Relaxed crystal structures

Fe4Ni (C2/m), relaxed in PBEsol:
{"group": "C2/m", "cell": {"a": 7.684, "b": 3.402, "c": 5.416, "beta": 133.26}, "sites": [["Fe", "4i", 0.2002, 0, 0.6068], ["Fe", "4i", 0.4019, 0, 0.2067], ["Ni", "2a", 0, 0, 0]]}

Ti3MnB4 (Pm), relaxed in r2SCAN:
{"group": "Pm", "cell": {"a": 5.939, "b": 3.022, "c": 4.474, "beta": 88.68}, "sites": [["Mn", "1a", 0.177, 0, 0.123], ["Ti", "1b", 0.315, 0.5, 0.6226], ["Ti", "1b", 0.8244, 0.5, 0.8746], ["Ti", "1a", 0.67, 0, 0.3729], ["B", "1a", 0.0254, 0, 0.5844], ["B", "1b", 0.4589, 0.5, 0.1007], ["B", "1b", 0.9702, 0.5, 0.388], ["B", "1a", 0.5195, 0, 0.899]]}

Ti3MnB4 (Pm), no spin, relaxed in r2SCAN:
{"group": "Pm", "cell": {"a": 5.867, "b": 3.004, "c": 4.436, "beta": 88.35}, "sites": [["Mn", "1a", 0.177, 0, 0.123], ["Ti", "1b", 0.3162, 0.5, 0.622], ["Ti", "1b", 0.8306, 0.5, 0.8766], ["Ti", "1a", 0.6709, 0, 0.3713], ["B", "1a", 0.0278, 0, 0.5832], ["B", "1b", 0.4554, 0.5, 0.1049], ["B", "1b", 0.9731, 0.5, 0.3839], ["B", "1a", 0.5185, 0, 0.9007]]}
